Relaxed surfaces of V3Zn3N (Fd-3m)

Miller indices refer to the conventional cell with roughly a = 11.0 Å. A slab's termination, or an adsorbate's site, needn't be the most stable one. Unless it was free, the lattice is the bulk crystal's, which may come from another functional.

A (111) slab (8 N, 24 V and 24 Zn atoms), relaxed in r2SCAN with the first 18 atoms held:
56
Lattice="7.7836 0 0 -3.8918 6.7408 0 0 0 27.2705" pbc="T T F"
Zn -0.621 1.888 12.3
Zn 4.513 1.888 12.3
Zn 1.946 6.334 12.3
V 1.946 1.783 12.374
V 0.572 4.164 12.374
V 3.32 4.164 12.374
Zn -1.946 5.617 12.807
Zn 0 0 13.635
Zn 3.892 0 13.635
Zn -1.946 3.37 13.635
N 1.946 3.37 13.635
Zn 5.838 1.123 14.464
V 0.572 2.577 14.896
V 3.32 2.577 14.896
V 1.946 4.957 14.896
Zn 1.946 0.407 14.971
Zn -0.621 4.852 14.971
Zn 4.513 4.852 14.971
N -1.946 5.617 7.775
Zn 1.946 3.37 8.066
Zn 4.582 0.399 8.439
Zn 7.093 0.399 8.439
Zn 5.838 2.573 8.439
V 1.946 0.435 8.759
V -0.596 4.838 8.759
V 4.488 4.838 8.759
V 0.601 2.594 10.102
V 3.29 2.594 10.102
V 1.946 4.923 10.102
Zn 5.838 1.123 10.42
N 1.946 1.131 10.544
N 0.007 4.49 10.544
N 3.885 4.49 10.544
V -1.946 3.958 10.752
V -3.383 6.447 10.752
V -0.509 6.447 10.752
V 4.409 0.298 16.449
V 7.267 0.298 16.449
V 5.838 2.774 16.449
N -0.011 2.241 16.773
N 3.903 2.241 16.773
N 1.946 5.63 16.773
Zn -1.946 5.617 16.916
V 1.946 1.824 17.115
V 0.607 4.143 17.115
V 3.285 4.143 17.115
V -0.635 1.88 18.566
V 4.527 1.88 18.566
V 1.946 6.351 18.566
Zn -1.946 4.089 18.863
Zn -3.269 6.381 18.863
Zn -0.623 6.381 18.863
Zn 1.946 3.37 19.206
Zn 1.946 1.258 20.097
Zn 0.117 4.427 20.097
Zn 3.775 4.427 20.097

A (111) slab (8 N, 24 V and 24 Zn atoms), relaxed in r2SCAN with the first 21 atoms held:
56
Lattice="7.7836 0 0 -3.8918 6.7408 0 0 0 26.4421" pbc="T T F"
V -1.946 4.03 10.785
V -3.32 6.411 10.785
V -0.572 6.411 10.785
Zn -0.621 1.888 12.3
Zn 4.513 1.888 12.3
Zn 1.946 6.334 12.3
V 1.946 1.783 12.374
V 0.572 4.164 12.374
V 3.32 4.164 12.374
Zn -1.946 5.617 12.807
Zn 0 0 13.635
Zn 3.892 0 13.635
Zn -1.946 3.37 13.635
N 1.946 3.37 13.635
Zn 5.838 1.123 14.464
V 0.572 2.577 14.896
V 3.32 2.577 14.896
V 1.946 4.957 14.896
Zn 1.946 0.407 14.971
Zn -0.621 4.852 14.971
Zn 4.513 4.852 14.971
Zn 0.091 2.299 7.231
Zn 3.801 2.299 7.231
Zn 1.946 5.513 7.231
N -1.946 5.617 7.739
Zn 1.946 3.37 8.038
Zn 4.548 0.379 8.507
Zn 7.128 0.379 8.507
Zn 5.838 2.613 8.507
V 1.946 0.485 8.623
V -0.553 4.813 8.623
V 4.445 4.813 8.623
V 0.601 2.594 10.152
V 3.291 2.594 10.152
V 1.946 4.923 10.152
Zn 5.838 1.123 10.422
N 1.946 1.126 10.486
N 0.002 4.493 10.486
N 3.889 4.493 10.486
V 4.382 0.283 16.442
V 7.294 0.283 16.442
V 5.838 2.805 16.442
N -0.014 2.239 16.758
N 3.906 2.239 16.758
N 1.946 5.634 16.758
Zn -1.946 5.617 16.944
V 1.946 1.833 17.11
V 0.614 4.139 17.11
V 3.278 4.139 17.11
V -0.721 1.831 18.531
V 4.613 1.831 18.531
V 1.946 6.45 18.531
Zn -1.946 4.124 18.967
Zn -3.239 6.364 18.967
Zn -0.652 6.364 18.967
Zn 1.946 3.37 19.209

A (211) slab (20 N, 60 V and 60 Zn atoms), relaxed in r2SCAN with the first 52 atoms held:
140
Lattice="7.7836 0 0 0 19.0658 0 0 0 25.7946" pbc="T T F"
V 4.463 1.261 10.98
V 7.212 1.261 10.98
Zn 4.513 7.691 11.009
Zn 7.163 7.691 11.009
V 4.463 15.56 10.98
V 7.212 15.56 10.98
V 1.946 2.85 11.114
V 1.946 7.616 11.114
Zn 1.946 14.046 11.057
Zn 1.946 0 11.774
N 5.838 0 11.774
Zn 5.838 5.527 11.774
N 1.946 9.533 11.774
Zn 5.838 9.533 11.774
Zn 5.838 13.539 11.774
V 1.946 11.449 12.434
V 1.946 16.216 12.434
Zn 1.946 5.02 12.491
Zn 4.513 11.375 12.539
Zn 7.163 11.375 12.539
V 4.463 3.505 12.567
V 7.212 3.505 12.567
V 4.463 17.805 12.567
V 7.212 17.805 12.567
Zn 0 6.355 12.897
Zn 3.892 6.355 12.897
N 0 15.888 12.897
N 3.892 15.888 12.897
V 0.572 9.205 13.227
V 3.32 9.205 13.227
V 0.572 13.972 13.227
V 3.32 13.972 13.227
Zn 0.621 1.335 13.256
Zn 3.271 1.335 13.256
Zn 5.838 7.691 13.304
V 5.838 1.261 13.361
V 5.838 15.56 13.361
Zn 1.946 3.178 14.021
N 5.838 3.178 14.021
Zn 1.946 7.184 14.021
N 1.946 12.711 14.021
Zn 5.838 12.711 14.021
Zn 1.946 18.237 14.021
V 5.838 5.094 14.681
V 5.838 9.861 14.681
Zn 5.838 17.73 14.738
Zn 0.621 5.02 14.786
Zn 3.271 5.02 14.786
V 0.572 11.449 14.814
V 3.32 11.449 14.814
V 0.572 16.216 14.814
V 3.32 16.216 14.814
Zn 5.838 18.14 7.172
Zn 5.838 3.224 7.429
N 5.838 12.298 7.627
Zn 4.433 5.169 7.727
Zn 7.242 5.169 7.727
Zn 1.946 17.571 7.748
Zn 0.063 0.091 8.07
Zn 3.828 0.091 8.07
V 1.946 4.964 8.222
V 1.946 9.544 8.336
V 4.461 11.257 8.294
V 7.214 11.257 8.294
N 3.943 9.358 8.362
N 7.732 9.358 8.362
Zn 0.61 13.952 8.437
Zn 3.282 13.952 8.437
V 4.495 16.295 8.355
V 7.181 16.295 8.355
Zn 5.838 1.261 8.708
V 0.572 7.534 8.819
V 3.32 7.534 8.819
V 5.838 13.769 8.823
V 0.544 2.959 8.856
V 3.348 2.959 8.856
V 5.838 9.131 8.995
Zn 1.946 11.936 9.062
Zn 5.838 6.384 9.321
Zn 1.946 0.854 9.42
Zn 1.946 15.817 9.449
N 1.946 6.32 9.598
N 5.838 15.749 9.578
Zn 0.619 17.784 10.192
Zn 3.272 17.784 10.192
V 5.838 3.439 10.283
Zn 5.838 11.375 10.348
V 5.838 17.714 10.288
V 0.489 5.145 10.363
V 3.403 5.145 10.363
V 0.561 9.901 10.368
V 3.33 9.901 10.368
Zn 0.074 12.68 10.563
Zn 3.817 12.68 10.563
N 0.001 3.189 10.695
N 3.891 3.189 10.695
N 0.002 9.525 15.103
N 3.89 9.525 15.103
Zn 3.9 19.004 15.23
Zn 7.775 19.004 15.23
V 4.445 2.831 15.447
V 7.231 2.831 15.447
Zn 1.946 1.325 15.53
V 4.423 7.592 15.473
V 7.252 7.592 15.473
V 1.946 9.254 15.523
V 1.946 14.057 15.496
Zn 4.54 14.086 15.581
Zn 7.136 14.086 15.581
N 5.838 6.337 16.189
N 1.946 16 16.183
Zn 5.838 0.788 16.32
Zn 5.838 11.948 16.304
Zn 1.946 6.198 16.501
Zn 5.838 16.07 16.545
V 1.946 3.563 16.828
V 1.946 17.923 16.768
V 4.475 9.868 16.927
V 7.2 9.868 16.927
V 4.47 5.125 16.99
V 7.206 5.125 16.99
N 0.048 3.329 17.445
N 3.843 3.329 17.445
Zn 0.139 12.568 17.44
Zn 3.753 12.568 17.44
V 0.487 1.47 17.546
V 3.405 1.47 17.546
Zn 1.946 10.895 17.497
V 0.69 15.445 17.502
V 3.202 15.445 17.502
V 5.838 3.054 17.573
V 5.838 7.596 17.625
Zn 4.388 17.922 17.579
Zn 7.287 17.922 17.579
Zn 0.694 7.748 17.826
Zn 3.198 7.748 17.826
Zn 5.838 14.021 17.962
N 5.838 9.381 18.067
Zn 5.838 0.732 18.75
Zn 1.946 13.509 18.704

A (110) slab (12 N, 36 V and 36 Zn atoms), relaxed in r2SCAN with the first 32 atoms held:
84
Lattice="7.7836 0 0 0 11.0076 0 0 0 27.4771" pbc="T T F"
Zn 1.946 2.752 11.793
N 5.838 2.752 11.793
N 1.946 8.256 11.793
Zn 5.838 8.256 11.793
Zn 1.946 0.439 12.414
V 4.463 4.128 12.364
V 7.212 4.128 12.364
V 0.572 6.88 12.364
V 3.32 6.88 12.364
Zn 5.838 10.569 12.414
Zn 0 0 13.739
Zn 3.892 0 13.739
V 5.838 2.184 13.739
Zn 0.621 2.313 13.739
Zn 3.271 2.313 13.739
V 1.946 4.936 13.739
N 0 5.504 13.739
N 3.892 5.504 13.739
V 5.838 6.071 13.739
Zn 4.513 8.695 13.739
Zn 7.163 8.695 13.739
V 1.946 8.823 13.739
Zn 1.946 0.439 15.064
V 4.463 4.128 15.113
V 7.212 4.128 15.113
V 0.572 6.88 15.113
V 3.32 6.88 15.113
Zn 5.838 10.569 15.064
Zn 1.946 2.752 15.684
N 5.838 2.752 15.684
N 1.946 8.256 15.684
Zn 5.838 8.256 15.684
Zn 5.838 10.336 7.301
Zn 1.946 0.893 7.461
Zn 5.838 8.004 7.596
N 5.838 2.405 8.23
N 1.946 8.578 8.216
V 4.508 1.222 8.634
V 7.168 1.222 8.634
V 0.576 9.736 8.585
V 3.316 9.736 8.585
Zn 0.72 3.152 9.663
Zn 3.171 3.152 9.663
Zn 3.906 5.459 9.738
Zn 7.769 5.459 9.738
Zn 4.563 7.788 9.747
Zn 7.112 7.788 9.747
V 1.946 0.586 9.865
V 5.838 3.271 9.891
V 1.946 7.745 9.889
V 5.838 10.444 9.896
N 0.007 10.989 9.992
N 3.885 10.989 9.992
Zn 1.946 5.066 11.058
Zn 5.838 5.933 11.092
V 4.436 1.421 11.257
V 7.239 1.421 11.257
V 0.531 9.585 11.261
V 3.361 9.585 11.261
V 4.405 1.401 16.148
V 7.27 1.401 16.148
V 0.503 9.608 16.148
V 3.388 9.608 16.148
Zn 5.838 5.926 16.445
Zn 1.946 5.084 16.476
V 1.946 0.636 17.546
N 0 10.997 17.458
N 3.892 10.997 17.458
V 5.838 3.167 17.568
V 1.946 7.945 17.591
V 5.838 10.35 17.564
Zn 4.521 7.775 17.807
Zn 7.154 7.775 17.807
Zn 0.707 3.152 17.893
Zn 3.184 3.152 17.893
Zn 3.923 5.436 17.863
Zn 7.752 5.436 17.863
V 4.59 1.264 18.751
V 7.085 1.264 18.751
V 0.652 9.786 18.831
V 3.24 9.786 18.831
Zn 5.838 8.761 19.685
Zn 1.946 0.875 20
Zn 5.838 10.994 20.52

A (311) slab (16 N, 48 V and 48 Zn atoms), relaxed in r2SCAN with the first 44 atoms held:
112
Lattice="7.7836 0 0 -3.8918 12.9076 0 0 0 28.3491" pbc="T T F"
Zn -0.621 4.881 11.545
Zn 4.513 4.881 11.545
V -1.946 9.145 11.626
V 0.572 7.558 11.771
V 3.32 7.558 11.771
Zn 1.946 11.896 11.81
V 0.572 2.864 12.601
V 3.32 2.864 12.601
Zn -1.946 11.522 12.604
Zn 0 0 12.772
Zn 3.892 0 12.772
Zn -1.946 6.454 12.772
N 1.946 6.454 12.772
Zn 5.838 1.386 12.94
V 0.572 10.044 12.943
V 3.32 10.044 12.943
Zn 1.946 1.011 13.734
V 0.572 5.35 13.773
V 3.32 5.35 13.773
V 5.838 3.762 13.918
Zn -0.621 8.027 13.999
Zn 4.513 8.027 13.999
V 1.946 7.972 14.115
N 0 3.52 14.431
N 3.892 3.52 14.431
Zn -1.946 9.974 14.431
N 1.946 9.974 14.431
V 1.946 11.976 14.748
V 1.946 3.278 14.945
Zn -3.271 11.921 14.864
Zn -0.621 11.921 14.864
V 4.463 1.69 15.09
V 7.212 1.69 15.09
Zn 5.838 6.029 15.129
Zn 1.946 5.655 15.923
V 0.572 9.904 15.92
V 3.32 9.904 15.92
Zn 1.946 0.587 16.091
N 5.838 0.587 16.091
Zn 0 7.04 16.091
Zn 3.892 7.04 16.091
V -0.572 4.177 16.262
V 4.463 4.177 16.262
Zn -1.946 8.426 16.259
V 1.946 2.224 7.824
Zn 1.946 8.869 7.848
Zn 0.52 10.793 7.872
Zn 3.372 10.793 7.872
N -0.073 2.016 7.989
N 3.965 2.016 7.989
Zn 1.946 4.849 8.388
V 5.838 1.929 8.513
V -1.946 10.62 8.456
V 0.576 0.307 8.606
V 3.316 0.307 8.606
Zn 5.838 4.446 9.147
Zn 1.946 12.219 9.252
Zn 0.032 5.899 9.357
Zn 3.859 5.899 9.357
V -0.532 8.821 9.399
V 4.424 8.821 9.399
Zn 1.946 7.257 9.52
V 0.5 3.034 9.627
V 3.392 3.034 9.627
N -1.946 12.224 9.584
Zn -1.946 6.862 10.324
V -0.464 11.25 10.503
V 4.355 11.25 10.503
Zn 4.555 0.935 10.691
Zn 7.121 0.935 10.691
V 1.946 0.999 10.744
V 1.946 9.593 10.718
Zn 5.838 2.935 11.089
N 1.946 2.978 11.096
N -0.003 9.39 11.163
N 3.895 9.39 11.163
V 1.946 4.938 11.489
V 0.608 12.437 17.14
V 3.284 12.437 17.14
V -1.946 10.852 17.193
V 5.838 2.137 17.344
Zn 1.946 8.041 17.29
Zn 0.594 2.114 17.453
Zn 3.298 2.114 17.453
Zn 1.946 4.082 17.721
N 5.838 4.11 17.693
N -0.002 10.569 17.694
N 3.894 10.569 17.694
V 5.838 6.103 17.847
V 1.946 10.392 18.129
Zn 0.661 6.148 18.278
Zn 3.23 6.148 18.278
V -0.542 8.712 18.35
V 4.434 8.712 18.35
Zn 1.946 0.199 18.551
N -1.946 7.524 19.146
V -0.682 4.051 19.19
V 4.574 4.051 19.19
V -3.308 11.074 19.467
V -0.584 11.074 19.467
Zn -0.139 1.016 19.57
Zn 4.03 1.016 19.57
Zn 1.946 2.566 19.848
Zn 1.946 12.304 19.802
Zn 1.946 5.07 20.228
V -0.801 6.397 20.293
V 4.693 6.397 20.293
Zn 0.775 8.599 20.51
Zn 3.117 8.599 20.51
V -1.946 8.897 20.469
Zn 5.838 2.251 20.603
N -1.946 10.724 20.693

A (111) slab (16 N, 48 V and 48 Zn atoms), relaxed in r2SCAN with the first 36 atoms held:
112
Lattice="7.7836 0 0 0 13.4815 0 0 0 27.2705" pbc="T T F"
Zn 0.621 1.888 12.3
Zn 3.271 1.888 12.3
Zn 5.838 6.334 12.3
Zn 4.513 8.629 12.3
Zn 7.163 8.629 12.3
Zn 1.946 13.075 12.3
V 5.838 1.783 12.374
V 4.463 4.164 12.374
V 7.212 4.164 12.374
V 1.946 8.524 12.374
V 0.572 10.905 12.374
V 3.32 10.905 12.374
Zn 1.946 5.617 12.807
Zn 5.838 12.358 12.807
Zn 0 0 13.635
Zn 3.892 0 13.635
Zn 1.946 3.37 13.635
N 5.838 3.37 13.635
Zn 0 6.741 13.635
Zn 3.892 6.741 13.635
N 1.946 10.111 13.635
Zn 5.838 10.111 13.635
Zn 1.946 1.123 14.464
Zn 5.838 7.864 14.464
V 4.463 2.577 14.896
V 7.212 2.577 14.896
V 5.838 4.957 14.896
V 0.572 9.318 14.896
V 3.32 9.318 14.896
V 1.946 11.698 14.896
Zn 5.838 0.407 14.971
Zn 0.621 4.852 14.971
Zn 3.271 4.852 14.971
Zn 1.946 7.147 14.971
Zn 4.513 11.593 14.971
Zn 7.163 11.593 14.971
Zn 1.946 11.809 7.535
Zn 5.838 5.506 7.607
Zn 0.7 9.594 7.571
Zn 3.192 9.594 7.571
N 1.946 5.648 7.765
Zn 5.838 3.115 8.026
Zn 0.62 0.45 8.25
Zn 3.271 0.45 8.25
Zn 5.838 9.56 8.22
Zn 4.495 7.426 8.322
Zn 7.18 7.426 8.322
Zn 1.946 2.599 8.431
V 1.946 7.263 8.646
V 5.838 0.344 8.73
V 0.553 4.913 8.705
V 3.339 4.913 8.705
V 4.519 11.715 8.747
V 7.157 11.715 8.747
V 4.503 2.531 10.125
V 7.172 2.531 10.125
V 5.838 4.815 10.19
V 0.614 9.352 10.185
V 3.278 9.352 10.185
V 1.946 11.603 10.198
Zn 1.946 1.055 10.338
Zn 5.838 7.941 10.337
N 5.838 1.066 10.521
N 3.896 4.462 10.507
N 7.779 4.462 10.507
N 1.946 7.863 10.49
N 3.909 11.232 10.505
N 7.767 11.232 10.505
V 1.946 3.982 10.73
V 0.503 6.453 10.741
V 3.389 6.453 10.741
V 5.838 10.714 10.841
V 4.381 13.183 10.839
V 7.294 13.183 10.839
V 0.51 0.298 16.43
V 3.381 0.298 16.43
V 1.946 2.786 16.397
V 4.39 7.042 16.518
V 7.285 7.042 16.518
V 5.838 9.519 16.546
N 3.894 2.247 16.741
N 7.782 2.247 16.741
N 5.838 5.618 16.72
N 3.9 8.995 16.787
N 7.775 8.995 16.787
N 1.946 12.385 16.765
Zn 1.946 5.593 16.913
Zn 5.838 12.385 16.926
V 4.5 4.134 17.138
V 7.175 4.134 17.138
V 1.946 8.622 17.05
V 0.623 10.902 17.108
V 3.268 10.902 17.108
V 5.838 1.788 17.191
V 0.717 1.841 18.487
V 3.175 1.841 18.487
V 5.838 6.342 18.501
V 4.422 8.669 18.639
V 7.254 8.669 18.639
V 1.946 13.079 18.568
Zn 1.946 4 18.946
Zn 0.539 6.016 18.908
Zn 3.353 6.016 18.908
Zn 5.838 10.94 18.906
Zn 4.614 13.334 18.925
Zn 7.062 13.334 18.925
Zn 5.838 3.446 19.212
Zn 1.946 9.996 19.237
N 5.838 7.879 19.502
Zn 1.946 7.759 19.813
Zn 0.264 11.413 19.962
Zn 3.628 11.413 19.962
